Computed properties of K2BiO3F (I4mm)

This crystal was built from Rb2NbO3F (I4mm; itself a constructed crystal) by replacing Rb by K, then replacing Nb by Bi.

Method
The geometry is from HSE06 (our DFT code, 420 eV cutoff) under symmetry constraints. Values from r2SCAN (our DFT code) and the machine-learned potential SevenNet-0 follow a separate relaxation.

Computing times, on virtual CPUs of a shared Intel Xeon server
Method | k-points | One run
HSE06 (our DFT code) | 10×10×10 | 88 s on 12 CPUs
HSE06 (VASP) | 4×4×4 | not given
r2SCAN (our DFT code) | 10×10×10 | 1.9 min on 1 CPU
TPSS (VASP) | 10×10×10 | not given
SevenNet-0 | n/a | under 1 s on 1 CPU
One run is the wall time to compute the 7-atom cell from scratch, at fixed geometry with those k-points, plus any analysis of its bands, orbitals and charges, which differs between methods. Semilocal runs correct the energies, forces and stresses of HSE06 (VASP) for a coarse k-mesh, and a single run's time leaves them out.

A machine-learned potential finds that this structure, once disturbed, distorts and gains at least 12 meV per atom. Spin-orbit coupling is left out of the properties listed below, though the crystal holds Bi.

Properties
Property | Method and value
Band gap (eV) | HSE06 gives 1.17, r2SCAN gives 0.23
Formation energy (eV/atom) | HSE06 gives −1.489, r2SCAN gives −1.671, SevenNet-0 gives −1.552
Volume per atom (Å³) | HSE06 gives 16.69, r2SCAN gives 16.71, SevenNet-0 gives 17.87
Bulk modulus (GPa) | SevenNet-0 gives 45
Shear modulus (GPa) | SevenNet-0 gives 25

In HSE06 the gap is indirect; the valence edge is mainly O p; the conduction edge is mainly O p and Bi s.

Stability
At 0 K, PBEsol in our DFT code finds no imaginary vibration at the zone centre, though SevenNet-0 finds it unstable, with imaginary vibration in a supercell of 28 atoms (down to 41i cm⁻¹).

Structure
data_K2BiO3F
_symmetry_space_group_name_H-M 'I4mm'
_symmetry_Int_Tables_number 107
_cell_length_a 4.119
_cell_length_b 4.119
_cell_length_c 13.774
_cell_angle_alpha 90
_cell_angle_beta 90
_cell_angle_gamma 90
loop_
_atom_site_label
_atom_site_fract_x
_atom_site_fract_y
_atom_site_fract_z
O1 0 0 0.4959
O2 0 0.5 0.3309
F1 0 0 0.1923
K1 0 0 0.998
K2 0 0 0.6917
Bi1 0 0 0.3516